Relaxed structures from a DFT study of these cases:
- triethylaluminium adsorbed on amorphous Si3N4 with 4.3 NH2 and 4.3 NH per nm²
- the reaction N-H* + AlEt3 → N-AlEt2* + C2H6 (AlEt3 = triethylaluminium) on amorphous Si3N4 with 4.3 NH2 and 4.3 NH per nm²

They can include metastable forms and reference structures, such as a clean host or a free molecule. Learned potentials proposed many of the starting structures, and made any amorphous part.

A slab (AlC6H43N46Si31), relaxed in r2SCAN+rVV10 with the first 39 atoms held:
127
Lattice="10.7284 0 0 0.5929 10.8538 0 0 0 30" pbc="T T F"
H 2.188 4.547 6
H 5.754 2.33 6.18
H 10.494 4.26 6.169
H 3.997 7.335 6.398
H 6.981 8.052 6.418
H 3.483 2.948 6.589
H 6.258 10.457 6.727
H 5.228 4.858 6.786
Si 1.007 4.578 6.898
H 1.956 8.568 7.009
H 10.335 1.802 7.178
N 3.734 6.919 7.282
Si 5.192 1.868 7.478
N 3.711 2.662 7.536
N 8.811 6.255 7.483
H 2.967 10.382 7.474
N 5.474 0.144 7.553
H 8.732 0.884 7.606
H 11.187 8.916 7.608
N 0.959 6.191 7.706
Si 7.428 7.49 7.714
N 8.138 0.096 7.828
Si 4.791 5.75 7.882
Si 2.231 7.385 7.867
N 10.335 8.554 8.019
N 1.193 3.546 8.276
Si 10.277 6.88 8.401
N 3.258 10.443 8.433
Si 10.619 2.415 8.501
N 6.178 6.616 8.522
Si 6.696 0.455 8.708
N 6.376 2.136 8.84
Si 2.89 3.427 8.774
Si 9.291 9.658 8.783
Si 8.696 4.95 8.914
N 7.897 8.588 8.904
N 9.094 3.269 8.985
N 3.942 4.813 9.137
N 2.371 7.853 9.543
Si 2.255 0.791 9.62
N 0.532 1.139 9.57
Si 3.486 9.261 9.629
Si 7.495 3.031 9.842
N 9.806 5.943 9.781
N 7.272 4.743 9.888
N 3.08 2.253 9.988
N 4.979 8.63 10.003
Si 6.639 8.92 10.039
Si 6.429 6.203 10.218
N 7.101 10.532 10.343
N 9.646 10.506 10.327
Si 3.932 5.092 10.823
N 3.406 10.551 10.818
Si 10.511 0.29 10.916
Si 1.968 7.059 11.083
N 7.036 7.598 11.103
N 2.31 5.346 11.281
N 5.016 6.286 11.251
Si 10.036 5.745 11.448
N 7.784 2.47 11.464
Si 8.414 10.335 11.52
Si 3.656 2.448 11.609
N 4.648 3.785 11.584
Si 4.706 7.947 11.617
N 11.097 7.08 11.673
N 0.936 9.716 11.679
N 10.528 4.127 11.876
N 3.027 7.986 12.133
N 4.728 1.264 12.239
N 10.476 1.373 12.287
Si 9.421 2.783 12.307
Si 4.361 10.706 12.279
Si 1.464 4.277 12.405
Si 10.616 8.554 12.378
N 8.95 8.864 12.403
Si 6.439 1.777 12.545
H 5.109 3.991 12.467
N 8.724 6.027 12.503
N 2.232 2.708 12.56
Si 7.902 7.504 12.562
N 5.243 9.276 12.603
Si 2.152 9.352 12.834
N 7.362 0.387 12.892
Si 1.273 1.433 13.24
H 8.621 5.359 13.259
N 2.911 10.827 13.334
H 5.745 9.12 13.473
N 6.169 2.888 13.82
H 7.891 10.715 13.752
N 8.982 3.183 13.938
N 1.496 5.144 13.906
N 0.904 8.576 13.884
N 6.99 7.589 14.029
H 2.404 5.529 14.144
H 1.163 7.601 14.078
H 6.936 3.42 14.206
H 6.298 6.86 14.166
H 8.591 2.396 14.449
H 5.433 2.69 14.479
H 9.817 3.444 14.453
H 1.137 4.651 14.715
H 9.288 0.268 14.756
N 0.848 1.976 14.816
H 7.568 7.625 14.862
H 9.719 6.83 15.19
H 3.426 8.458 15.197
H 0.134 1.444 15.298
H 1.649 2.055 15.431
H 7.871 9.705 15.483
C 9.837 10.644 15.745
Al 11.002 9.007 15.75
H 7.176 0.5 16.098
C 9.97 7.326 16.141
C 8.367 10.434 16.132
C 3.147 8.281 16.243
H 2.859 7.226 16.32
H 9.674 0.512 16.456
H 0.908 5.996 16.633
H 9.003 7.584 16.598
H 2.358 10.253 16.59
C 2.015 9.214 16.697
H 4.068 8.4 16.825
C 10.672 6.304 17.047
H 8.275 10.035 17.146
H 10.086 5.391 17.208
H 1.858 9.08 17.776
H 10.885 6.726 18.032

A slab (AlC6H43N46Si31), relaxed in r2SCAN+rVV10 with the first 39 atoms held:
127
Lattice="10.7284 0 0 0.5929 10.8538 0 0 0 30" pbc="T T F"
H 2.188 4.547 6
H 5.754 2.33 6.18
H 10.494 4.26 6.169
H 3.997 7.335 6.398
H 6.981 8.052 6.418
H 3.483 2.948 6.589
H 6.258 10.457 6.727
H 5.228 4.858 6.786
Si 1.007 4.578 6.898
H 1.956 8.568 7.009
H 10.335 1.802 7.178
N 3.734 6.919 7.282
Si 5.192 1.868 7.478
N 3.711 2.662 7.536
N 8.811 6.255 7.483
H 2.967 10.382 7.474
N 5.474 0.144 7.553
H 8.732 0.884 7.606
H 11.187 8.916 7.608
N 0.959 6.191 7.706
Si 7.428 7.49 7.714
N 8.138 0.096 7.828
Si 4.791 5.75 7.882
Si 2.231 7.385 7.867
N 10.335 8.554 8.019
N 1.193 3.546 8.276
Si 10.277 6.88 8.401
N 3.258 10.443 8.433
Si 10.619 2.415 8.501
N 6.178 6.616 8.522
Si 6.696 0.455 8.708
N 6.376 2.136 8.84
Si 2.89 3.427 8.774
Si 9.291 9.658 8.783
Si 8.696 4.95 8.914
N 7.897 8.588 8.904
N 9.094 3.269 8.985
N 3.942 4.813 9.137
N 2.371 7.853 9.543
Si 2.256 0.791 9.62
N 0.535 1.14 9.57
Si 3.487 9.26 9.628
Si 7.494 3.033 9.842
N 9.804 5.944 9.782
N 7.273 4.744 9.888
N 3.076 2.256 9.992
N 4.981 8.628 10
Si 6.639 8.922 10.039
Si 6.43 6.205 10.22
N 7.102 10.535 10.342
N 9.647 10.51 10.322
Si 3.932 5.09 10.822
N 3.41 10.55 10.816
Si 10.511 0.291 10.911
Si 1.971 7.056 11.081
N 7.03 7.604 11.114
N 5.017 6.283 11.249
N 2.311 5.342 11.283
Si 10.032 5.748 11.449
N 7.779 2.476 11.465
Si 8.416 10.337 11.516
Si 3.65 2.449 11.615
N 4.645 3.783 11.589
Si 4.714 7.945 11.616
N 11.1 7.079 11.668
N 0.942 9.719 11.672
N 10.523 4.131 11.884
N 3.032 7.984 12.128
N 4.724 1.266 12.241
N 10.472 1.373 12.283
Si 9.416 2.784 12.306
Si 4.361 10.706 12.279
Si 1.46 4.28 12.41
Si 10.626 8.555 12.37
N 8.964 8.87 12.39
Si 6.434 1.777 12.543
H 5.105 3.992 12.471
N 8.72 6.034 12.507
N 2.226 2.71 12.571
Si 7.913 7.519 12.567
N 5.236 9.276 12.606
Si 2.16 9.35 12.825
N 7.344 0.378 12.882
Si 1.267 1.427 13.239
H 8.636 5.375 13.274
N 2.91 10.827 13.33
H 5.788 9.135 13.447
N 6.17 2.88 13.825
H 7.979 10.76 13.773
N 8.978 3.177 13.94
N 1.492 5.157 13.905
N 0.917 8.565 13.873
H 1.173 7.587 14.057
N 7.045 7.661 14.054
H 6.929 3.428 14.203
H 2.408 5.501 14.169
H 6.396 6.922 14.296
H 8.559 2.398 14.441
H 5.432 2.687 14.484
H 9.819 3.405 14.463
H 1.075 4.708 14.711
H 9.248 0.252 14.758
N 0.82 1.942 14.82
H 7.631 7.846 14.86
H 0.12 1.376 15.287
H 3.393 8.416 15.263
H 1.613 2.024 15.445
H 9.718 6.816 15.361
H 8.704 10.002 15.479
C 9.683 10.48 15.647
Al 11.043 9.014 15.732
C 10.2 7.272 16.242
C 3.142 8.422 16.332
H 2.381 10.437 16.378
H 10.977 6.548 16.527
H 2.843 7.4 16.592
C 2.031 9.433 16.65
H 8.244 1.3 16.834
C 8.989 0.498 16.908
H 4.08 8.623 16.862
H 8.37 8.081 17.139
H 9.944 0.971 17.16
C 9.179 7.382 17.383
H 8.708 6.429 17.646
H 1.878 9.463 17.737
H 9.311 10.751 17.78
H 9.643 7.767 18.295

A slab (AlC6H43N46Si31), relaxed in r2SCAN+rVV10 with the first 39 atoms held:
127
Lattice="10.7284 0 0 0.5929 10.8538 0 0 0 30" pbc="T T F"
H 2.188 4.547 6
H 5.754 2.33 6.18
H 10.494 4.26 6.169
H 3.997 7.335 6.398
H 6.981 8.052 6.418
H 3.483 2.948 6.589
H 6.258 10.457 6.727
H 5.228 4.858 6.786
Si 1.007 4.578 6.898
H 1.956 8.568 7.009
H 10.335 1.802 7.178
N 3.734 6.919 7.282
Si 5.192 1.868 7.478
N 3.711 2.662 7.536
N 8.811 6.255 7.483
H 2.967 10.382 7.474
N 5.474 0.144 7.553
H 8.732 0.884 7.606
H 11.187 8.916 7.608
N 0.959 6.191 7.706
Si 7.428 7.49 7.714
N 8.138 0.096 7.828
Si 4.791 5.75 7.882
Si 2.231 7.385 7.867
N 10.335 8.554 8.019
N 1.193 3.546 8.276
Si 10.277 6.88 8.401
N 3.258 10.443 8.433
Si 10.619 2.415 8.501
N 6.178 6.616 8.522
Si 6.696 0.455 8.708
N 6.376 2.136 8.84
Si 2.89 3.427 8.774
Si 9.291 9.658 8.783
Si 8.696 4.95 8.914
N 7.897 8.588 8.904
N 9.094 3.269 8.985
N 3.942 4.813 9.137
N 2.371 7.853 9.543
Si 2.264 0.795 9.615
N 0.543 1.138 9.557
Si 3.489 9.263 9.631
Si 7.494 3.03 9.839
N 9.805 5.958 9.788
N 7.276 4.743 9.894
N 3.074 2.265 10.001
N 4.982 8.625 9.997
Si 6.639 8.919 10.043
Si 6.427 6.205 10.218
N 7.104 10.533 10.341
N 9.646 10.529 10.309
Si 3.93 5.096 10.822
N 3.431 10.562 10.806
Si 10.529 0.265 10.891
Si 1.967 7.082 11.101
N 7.033 7.594 11.108
N 5.012 6.288 11.241
N 2.31 5.352 11.299
N 7.783 2.461 11.459
Si 10.029 5.751 11.452
Si 8.427 10.345 11.506
Si 3.662 2.448 11.621
N 4.641 3.793 11.597
Si 4.707 7.948 11.619
N 0.971 9.678 11.601
N 10.522 4.116 11.845
N 0.386 7.051 11.765
N 3.034 8.002 12.137
N 4.739 1.268 12.241
N 10.485 1.357 12.255
Si 9.418 2.758 12.282
Si 1.457 4.239 12.347
N 8.969 8.868 12.348
Si 4.375 10.707 12.268
Si 10.638 8.583 12.417
Si 6.444 1.776 12.549
H 5.094 4.017 12.478
N 8.728 6.033 12.521
N 2.228 2.709 12.584
Si 7.922 7.524 12.555
N 5.259 9.281 12.589
Si 2.144 9.372 12.844
N 7.379 0.388 12.896
Si 1.264 1.403 13.228
H 8.579 5.332 13.241
N 2.935 10.842 13.309
H 5.798 9.136 13.438
H 7.855 10.672 13.722
N 6.177 2.869 13.832
H 1.207 6.012 13.806
N 8.985 3.176 13.911
N 0.853 8.819 13.869
N 1.445 5.029 13.975
H 4.362 6.41 13.979
N 7.085 7.713 14.047
H 6.86 3.526 14.17
H 6.36 7.055 14.317
H 8.415 2.47 14.366
H 5.366 2.778 14.423
H 9.835 3.217 14.471
H 0.637 4.66 14.48
H 0.93 8.21 14.671
N 0.739 1.869 14.801
H 7.678 7.897 14.846
C 4.246 6.354 15.069
H 10.758 1.256 15.187
H 3.527 2.61 15.296
H 3.213 8.271 15.272
H 1.494 1.945 15.473
Al 2.744 5.131 15.548
H 5.164 5.886 15.454
H 4.946 8.419 15.489
C 4.092 7.757 15.671
H 10.213 5.395 16.037
C 3.362 3.318 16.122
H 5.478 3.811 16.451
H 2.573 2.862 16.738
H 1.305 7.006 16.67
H 3.948 7.709 16.753
C 10.815 5.242 16.943
C 1.456 5.931 16.85
C 4.624 3.402 16.998
H 10.912 4.158 17.074
H 4.934 2.432 17.399
H 10.199 5.605 17.772
H 1.932 5.896 17.84
H 4.466 4.064 17.854

A slab (AlC6H43N46Si31), relaxed in r2SCAN+rVV10 with the first 39 atoms held:
127
Lattice="10.7284 0 0 0.5929 10.8538 0 0 0 30" pbc="T T F"
H 2.188 4.547 6
H 5.754 2.33 6.18
H 10.494 4.26 6.169
H 3.997 7.335 6.398
H 6.981 8.052 6.418
H 3.483 2.948 6.589
H 6.258 10.457 6.727
H 5.228 4.858 6.786
Si 1.007 4.578 6.898
H 1.956 8.568 7.009
H 10.335 1.802 7.178
N 3.734 6.919 7.282
Si 5.192 1.868 7.478
N 3.711 2.662 7.536
N 8.811 6.255 7.483
H 2.967 10.382 7.474
N 5.474 0.144 7.553
H 8.732 0.884 7.606
H 11.187 8.916 7.608
N 0.959 6.191 7.706
Si 7.428 7.49 7.714
N 8.138 0.096 7.828
Si 4.791 5.75 7.882
Si 2.231 7.385 7.867
N 10.335 8.554 8.019
N 1.193 3.546 8.276
Si 10.277 6.88 8.401
N 3.258 10.443 8.433
Si 10.619 2.415 8.501
N 6.178 6.616 8.522
Si 6.696 0.455 8.708
N 6.376 2.136 8.84
Si 2.89 3.427 8.774
Si 9.291 9.658 8.783
Si 8.696 4.95 8.914
N 7.897 8.588 8.904
N 9.094 3.269 8.985
N 3.942 4.813 9.137
N 2.371 7.853 9.543
Si 2.257 0.792 9.621
N 0.534 1.135 9.566
Si 3.489 9.259 9.628
Si 7.495 3.032 9.842
N 9.796 5.964 9.781
N 7.276 4.744 9.891
N 3.069 2.26 10.001
N 4.984 8.628 9.997
Si 6.641 8.921 10.041
Si 6.428 6.204 10.218
N 7.107 10.532 10.344
N 9.65 10.504 10.324
Si 3.928 5.088 10.825
N 3.414 10.55 10.815
Si 10.516 0.284 10.911
Si 1.98 7.044 11.088
N 7.032 7.6 11.115
N 5.015 6.282 11.244
N 2.301 5.329 11.273
Si 10.029 5.737 11.436
N 7.786 2.47 11.462
Si 8.423 10.325 11.518
Si 3.652 2.454 11.625
N 4.65 3.785 11.591
Si 4.718 7.943 11.615
N 0.391 7.042 11.727
N 0.945 9.707 11.671
N 10.52 4.114 11.808
N 3.039 7.988 12.12
N 4.735 1.269 12.238
N 10.483 1.37 12.28
Si 9.429 2.784 12.285
Si 4.378 10.708 12.271
Si 1.443 4.266 12.408
Si 10.642 8.542 12.39
N 8.978 8.854 12.393
Si 6.447 1.773 12.542
H 5.099 4.005 12.476
N 8.73 6.024 12.51
N 2.235 2.718 12.602
Si 7.918 7.508 12.567
N 5.246 9.276 12.598
Si 2.179 9.361 12.813
N 7.348 0.367 12.879
H 8.591 5.328 13.236
Si 1.272 1.417 13.25
N 2.932 10.832 13.321
H 5.801 9.134 13.438
N 6.198 2.87 13.829
H 7.998 10.764 13.778
N 9.023 3.212 13.92
N 0.953 8.589 13.888
N 1.434 4.988 13.978
N 7.042 7.653 14.047
H 1.28 7.64 14.095
H 6.95 3.436 14.195
H 0.642 5.559 14.243
H 6.376 6.931 14.293
H 9.867 3.488 14.415
H 8.615 2.456 14.462
H 5.447 2.708 14.48
H 1.63 4.349 14.736
H 9.197 0.224 14.772
N 0.817 1.845 14.851
H 7.616 7.854 14.858
H 10.75 1.349 15.232
H 9.712 6.818 15.232
H 3.438 8.578 15.35
H 1.577 1.75 15.515
H 8.66 9.966 15.488
Al 11.021 9 15.736
C 9.638 10.445 15.657
C 10.192 7.221 16.141
H 10.969 6.485 16.397
C 3.121 8.463 16.394
H 2.844 7.412 16.524
H 2.283 10.442 16.57
C 1.96 9.406 16.739
C 8.949 0.453 16.925
H 8.202 1.254 16.861
H 4.015 8.635 17.005
H 8.361 7.987 17.073
H 9.906 0.924 17.174
C 9.152 7.254 17.27
H 8.658 6.291 17.443
H 1.758 9.345 17.818
H 9.275 10.697 17.793
H 9.609 7.552 18.218

A slab (AlC6H43N46Si31), relaxed in r2SCAN+rVV10 with the first 39 atoms held:
127
Lattice="10.7284 0 0 0.5929 10.8538 0 0 0 30" pbc="T T F"
H 2.188 4.547 6
H 5.754 2.33 6.18
H 10.494 4.26 6.169
H 3.997 7.335 6.398
H 6.981 8.052 6.418
H 3.483 2.948 6.589
H 6.258 10.457 6.727
H 5.228 4.858 6.786
Si 1.007 4.578 6.898
H 1.956 8.568 7.009
H 10.335 1.802 7.178
N 3.734 6.919 7.282
Si 5.192 1.868 7.478
N 3.711 2.662 7.536
N 8.811 6.255 7.483
H 2.967 10.382 7.474
N 5.474 0.144 7.553
H 8.732 0.884 7.606
H 11.187 8.916 7.608
N 0.959 6.191 7.706
Si 7.428 7.49 7.714
N 8.138 0.096 7.828
Si 4.791 5.75 7.882
Si 2.231 7.385 7.867
N 10.335 8.554 8.019
N 1.193 3.546 8.276
Si 10.277 6.88 8.401
N 3.258 10.443 8.433
Si 10.619 2.415 8.501
N 6.178 6.616 8.522
Si 6.696 0.455 8.708
N 6.376 2.136 8.84
Si 2.89 3.427 8.774
Si 9.291 9.658 8.783
Si 8.696 4.95 8.914
N 7.897 8.588 8.904
N 9.094 3.269 8.985
N 3.942 4.813 9.137
N 2.371 7.853 9.543
Si 2.254 0.792 9.62
N 0.531 1.132 9.567
Si 3.487 9.26 9.628
Si 7.496 3.03 9.841
N 9.8 5.964 9.781
N 7.275 4.742 9.891
N 3.073 2.257 9.995
N 4.982 8.631 10.001
Si 6.641 8.918 10.04
Si 6.428 6.202 10.216
N 7.107 10.53 10.345
N 9.65 10.494 10.33
Si 3.927 5.091 10.825
N 3.407 10.55 10.815
Si 10.515 0.28 10.916
Si 1.976 7.05 11.093
N 7.04 7.595 11.101
N 5.014 6.286 11.246
N 2.3 5.335 11.271
Si 10.032 5.734 11.436
N 7.79 2.463 11.46
Si 8.421 10.321 11.524
Si 3.658 2.453 11.617
N 4.651 3.787 11.586
Si 4.71 7.946 11.615
N 0.388 7.043 11.74
N 0.935 9.704 11.687
N 10.524 4.11 11.8
N 3.034 7.992 12.13
N 4.739 1.268 12.233
N 10.486 1.37 12.281
Si 9.433 2.782 12.283
Si 4.378 10.709 12.267
Si 1.448 4.262 12.4
Si 10.632 8.541 12.411
N 8.963 8.846 12.415
Si 6.451 1.773 12.542
H 5.101 4.002 12.473
N 8.733 6.015 12.505
N 2.239 2.714 12.585
Si 7.904 7.49 12.562
N 5.255 9.278 12.594
Si 2.171 9.364 12.827
N 7.367 0.376 12.89
Si 1.278 1.422 13.248
H 8.573 5.309 13.216
N 2.936 10.833 13.322
H 5.751 9.121 13.467
N 6.195 2.878 13.821
H 7.904 10.716 13.757
N 9.026 3.214 13.915
N 0.946 8.603 13.915
N 1.451 4.969 13.974
N 6.971 7.563 14.015
H 6.258 6.85 14.121
H 1.278 7.658 14.129
H 6.956 3.424 14.197
H 0.694 5.598 14.209
H 9.86 3.528 14.404
H 8.646 2.449 14.465
H 5.449 2.707 14.476
H 1.542 4.294 14.723
H 9.24 0.214 14.764
N 0.842 1.87 14.844
H 7.535 7.565 14.859
H 9.651 6.811 15.044
H 10.736 1.438 15.219
H 1.587 1.72 15.515
H 7.825 9.665 15.499
Al 10.945 8.959 15.78
C 9.793 10.602 15.759
C 9.906 7.251 16.023
H 7.135 0.456 16.128
H 3.095 10.523 16.057
C 8.324 10.388 16.152
H 9.632 0.477 16.46
H 0.895 5.971 16.506
H 8.933 7.468 16.489
H 2.475 8.143 16.653
H 10.075 5.231 16.916
C 10.616 6.185 16.874
C 1.827 8.983 16.945
C 2.675 10.258 17.032
H 8.236 9.983 17.163
H 1.481 0.255 17.371
H 3.513 10.167 17.731
H 10.74 6.528 17.903
H 1.488 8.716 17.956

A slab (AlC6H43N46Si31), relaxed in r2SCAN+rVV10 with the first 39 atoms held:
127
Lattice="10.7284 0 0 0.5929 10.8538 0 0 0 30" pbc="T T F"
H 2.188 4.547 6
H 5.754 2.33 6.18
H 10.494 4.26 6.169
H 3.997 7.335 6.398
H 6.981 8.052 6.418
H 3.483 2.948 6.589
H 6.258 10.457 6.727
H 5.228 4.858 6.786
Si 1.007 4.578 6.898
H 1.956 8.568 7.009
H 10.335 1.802 7.178
N 3.734 6.919 7.282
Si 5.192 1.868 7.478
N 3.711 2.662 7.536
N 8.811 6.255 7.483
H 2.967 10.382 7.474
N 5.474 0.144 7.553
H 8.732 0.884 7.606
H 11.187 8.916 7.608
N 0.959 6.191 7.706
Si 7.428 7.49 7.714
N 8.138 0.096 7.828
Si 4.791 5.75 7.882
Si 2.231 7.385 7.867
N 10.335 8.554 8.019
N 1.193 3.546 8.276
Si 10.277 6.88 8.401
N 3.258 10.443 8.433
Si 10.619 2.415 8.501
N 6.178 6.616 8.522
Si 6.696 0.455 8.708
N 6.376 2.136 8.84
Si 2.89 3.427 8.774
Si 9.291 9.658 8.783
Si 8.696 4.95 8.914
N 7.897 8.588 8.904
N 9.094 3.269 8.985
N 3.942 4.813 9.137
N 2.371 7.853 9.543
Si 2.258 0.792 9.62
N 0.537 1.135 9.561
Si 3.489 9.26 9.629
Si 7.496 3.031 9.844
N 9.794 5.967 9.78
N 7.276 4.745 9.892
N 3.082 2.255 9.992
N 4.982 8.627 9.997
Si 6.639 8.922 10.04
Si 6.429 6.204 10.218
N 7.106 10.533 10.344
N 9.652 10.506 10.322
Si 3.933 5.081 10.828
N 3.413 10.55 10.819
Si 10.518 0.288 10.909
Si 1.98 7.041 11.086
N 7.025 7.603 11.117
N 5.016 6.279 11.246
N 2.309 5.326 11.294
Si 10.023 5.741 11.433
N 7.789 2.471 11.464
Si 8.424 10.324 11.516
Si 3.654 2.448 11.618
N 4.654 3.779 11.593
Si 4.721 7.941 11.615
N 0.389 7.041 11.722
N 0.946 9.704 11.659
N 10.506 4.118 11.798
N 3.038 7.979 12.125
N 4.733 1.267 12.243
N 10.493 1.371 12.276
Si 9.435 2.77 12.287
Si 4.376 10.706 12.279
Si 1.422 4.238 12.384
Si 10.64 8.544 12.378
N 8.979 8.852 12.384
Si 6.45 1.767 12.547
H 5.113 3.989 12.477
N 8.726 6.028 12.509
N 2.222 2.707 12.567
Si 7.916 7.514 12.568
N 5.24 9.272 12.603
Si 2.175 9.356 12.805
N 7.334 0.35 12.877
H 8.551 5.324 13.217
Si 1.29 1.407 13.278
N 2.927 10.815 13.331
H 5.811 9.136 13.433
N 6.221 2.874 13.831
H 8.104 10.822 13.795
N 9.066 3.195 13.932
N 0.942 8.595 13.88
N 1.261 4.805 14.011
H 1.259 7.647 14.09
N 7.047 7.659 14.05
H 7.039 3.338 14.207
H 0.636 5.567 14.237
H 9.841 3.71 14.34
H 6.414 6.914 14.316
H 8.882 2.406 14.544
H 5.527 2.651 14.529
H 2.078 4.836 14.605
H 9.28 0.209 14.787
N 0.906 1.678 14.909
H 7.623 7.894 14.851
H 9.692 6.795 15.186
H 0.766 2.609 15.266
H 3.436 8.571 15.331
H 8.648 9.981 15.455
H 1.334 1.066 15.587
Al 10.995 8.983 15.735
C 9.633 10.434 15.653
C 10.169 7.188 16.1
H 2.752 7.28 16.316
C 3.078 8.327 16.338
H 10.942 6.447 16.354
H 8.191 1.255 16.825
C 1.942 9.263 16.778
H 2.317 10.295 16.77
C 8.941 0.458 16.907
H 8.341 7.95 17.04
H 3.954 8.368 16.995
H 9.898 0.941 17.121
C 9.128 7.211 17.228
H 8.632 6.248 17.391
H 1.713 9.066 17.835
H 9.27 10.725 17.791
H 9.585 7.496 18.18

A slab (H28N46Si31), relaxed in r2SCAN+rVV10 with the first 39 atoms held:
105
Lattice="10.7284 0 0 0.5929 10.8538 0 0 0 30" pbc="T T F"
H 2.188 4.547 6
H 5.754 2.33 6.18
H 10.494 4.26 6.169
H 3.997 7.335 6.398
H 6.981 8.052 6.418
H 3.483 2.948 6.589
H 6.258 10.457 6.727
H 5.228 4.858 6.786
Si 1.007 4.578 6.898
H 1.956 8.568 7.009
H 10.335 1.802 7.178
N 3.734 6.919 7.282
Si 5.192 1.868 7.478
N 3.711 2.662 7.536
N 8.811 6.255 7.483
H 2.967 10.382 7.474
N 5.474 0.144 7.553
H 8.732 0.884 7.606
H 11.187 8.916 7.608
N 0.959 6.191 7.706
Si 7.428 7.49 7.714
N 8.138 0.096 7.828
Si 4.791 5.75 7.882
Si 2.231 7.385 7.867
N 10.335 8.554 8.019
N 1.193 3.546 8.276
Si 10.277 6.88 8.401
N 3.258 10.443 8.433
Si 10.619 2.415 8.501
N 6.178 6.616 8.522
Si 6.696 0.455 8.708
N 6.376 2.136 8.84
Si 2.89 3.427 8.774
Si 9.291 9.658 8.783
Si 8.696 4.95 8.914
N 7.897 8.588 8.904
N 9.094 3.269 8.985
N 3.942 4.813 9.137
N 2.371 7.853 9.543
Si 2.26 0.795 9.617
N 0.538 1.134 9.559
Si 3.487 9.26 9.627
Si 7.498 3.029 9.837
N 9.798 5.967 9.785
N 7.273 4.739 9.89
N 3.067 2.266 10.007
N 4.98 8.624 9.998
Si 6.639 8.916 10.039
Si 6.424 6.198 10.215
N 7.101 10.53 10.345
N 9.645 10.517 10.316
Si 3.917 5.095 10.823
N 3.43 10.558 10.805
Si 10.525 0.267 10.897
Si 1.964 7.065 11.101
N 7.038 7.587 11.096
N 5.013 6.281 11.247
N 2.292 5.342 11.27
Si 10.037 5.743 11.443
N 7.791 2.458 11.457
Si 8.424 10.337 11.511
Si 3.646 2.45 11.634
N 4.626 3.793 11.603
Si 4.702 7.942 11.613
N 0.966 9.681 11.613
N 10.528 4.111 11.797
N 11.111 7.052 11.761
N 3.036 7.988 12.145
N 4.742 1.271 12.245
N 10.482 1.357 12.265
Si 9.441 2.778 12.271
Si 4.383 10.704 12.259
Si 1.445 4.257 12.394
Si 10.638 8.575 12.423
N 8.959 8.862 12.377
Si 6.454 1.777 12.538
H 5.1 4.015 12.473
N 8.723 6.017 12.504
Si 7.921 7.504 12.539
N 2.221 2.701 12.613
N 5.269 9.275 12.582
Si 2.148 9.365 12.839
N 7.387 0.391 12.9
Si 1.264 1.385 13.241
H 8.609 5.333 13.244
N 2.954 10.826 13.313
H 5.759 9.113 13.454
H 7.843 10.668 13.718
N 6.211 2.888 13.819
N 9.046 3.232 13.904
N 0.862 8.81 13.876
N 1.393 4.955 13.974
H 1.417 5.963 14.029
N 7.036 7.625 14.034
H 6.978 3.437 14.178
H 6.413 6.855 14.248
H 9.886 3.574 14.368
H 8.684 2.47 14.467
H 5.455 2.741 14.467
H 0.955 8.146 14.63
H 1.987 4.54 14.675
H 7.628 7.787 14.839
N 0.752 1.724 14.852
H 10.649 1.213 15.119
H 1.467 1.53 15.542

A slab (H28N46Si31), relaxed in r2SCAN+rVV10 with the first 39 atoms held:
105
Lattice="10.7284 0 0 0.5929 10.8538 0 0 0 30" pbc="T T F"
H 2.188 4.547 6
H 5.754 2.33 6.18
H 10.494 4.26 6.169
H 3.997 7.335 6.398
H 6.981 8.052 6.418
H 3.483 2.948 6.589
H 6.258 10.457 6.727
H 5.228 4.858 6.786
Si 1.007 4.578 6.898
H 1.956 8.568 7.009
H 10.335 1.802 7.178
N 3.734 6.919 7.282
Si 5.192 1.868 7.478
N 3.711 2.662 7.536
N 8.811 6.255 7.483
H 2.967 10.382 7.474
N 5.474 0.144 7.553
H 8.732 0.884 7.606
H 11.187 8.916 7.608
N 0.959 6.191 7.706
Si 7.428 7.49 7.714
N 8.138 0.096 7.828
Si 4.791 5.75 7.882
Si 2.231 7.385 7.867
N 10.335 8.554 8.019
N 1.193 3.546 8.276
Si 10.277 6.88 8.401
N 3.258 10.443 8.433
Si 10.619 2.415 8.501
N 6.178 6.616 8.522
Si 6.696 0.455 8.708
N 6.376 2.136 8.84
Si 2.89 3.427 8.774
Si 9.291 9.658 8.783
Si 8.696 4.95 8.914
N 7.897 8.588 8.904
N 9.094 3.269 8.985
N 3.942 4.813 9.137
N 2.371 7.853 9.543
Si 2.26 0.795 9.615
N 0.538 1.137 9.561
Si 3.485 9.261 9.629
Si 7.496 3.029 9.838
N 9.803 5.959 9.787
N 7.274 4.74 9.891
N 3.076 2.26 9.996
N 4.979 8.626 9.999
Si 6.638 8.916 10.039
Si 6.423 6.199 10.215
N 7.101 10.53 10.344
N 9.643 10.519 10.316
Si 3.916 5.099 10.822
N 3.425 10.559 10.807
Si 10.523 0.267 10.897
Si 1.961 7.07 11.1
N 7.039 7.588 11.096
N 5.012 6.284 11.248
N 2.29 5.348 11.265
N 7.787 2.46 11.458
Si 10.04 5.742 11.45
Si 8.422 10.338 11.511
Si 3.652 2.448 11.621
N 4.63 3.793 11.596
Si 4.698 7.945 11.614
N 0.963 9.683 11.612
N 10.531 4.113 11.832
N 11.108 7.057 11.759
N 3.032 7.994 12.142
N 4.74 1.269 12.238
N 10.478 1.355 12.268
Si 9.435 2.774 12.274
Si 4.377 10.706 12.261
Si 1.47 4.262 12.397
Si 10.634 8.577 12.423
N 8.956 8.863 12.377
Si 6.447 1.776 12.54
H 5.076 4.026 12.477
N 8.729 6.023 12.514
Si 7.918 7.507 12.541
N 2.222 2.693 12.58
N 5.263 9.277 12.585
Si 2.143 9.367 12.839
N 7.383 0.391 12.899
Si 1.268 1.396 13.224
H 8.583 5.321 13.231
N 2.944 10.831 13.316
H 5.761 9.119 13.454
H 7.842 10.67 13.718
N 6.191 2.858 13.839
N 9.004 3.199 13.908
N 0.858 8.814 13.877
N 1.62 4.979 13.954
N 7.027 7.63 14.031
H 1.312 5.934 14.065
H 6.906 3.473 14.192
H 6.369 6.886 14.23
H 8.558 2.441 14.413
H 5.358 2.795 14.4
H 9.849 3.429 14.422
H 0.963 8.147 14.627
N 0.779 1.82 14.832
H 1.367 4.41 14.75
H 7.615 7.759 14.845
H 10.716 1.277 15.158
H 1.529 1.694 15.502
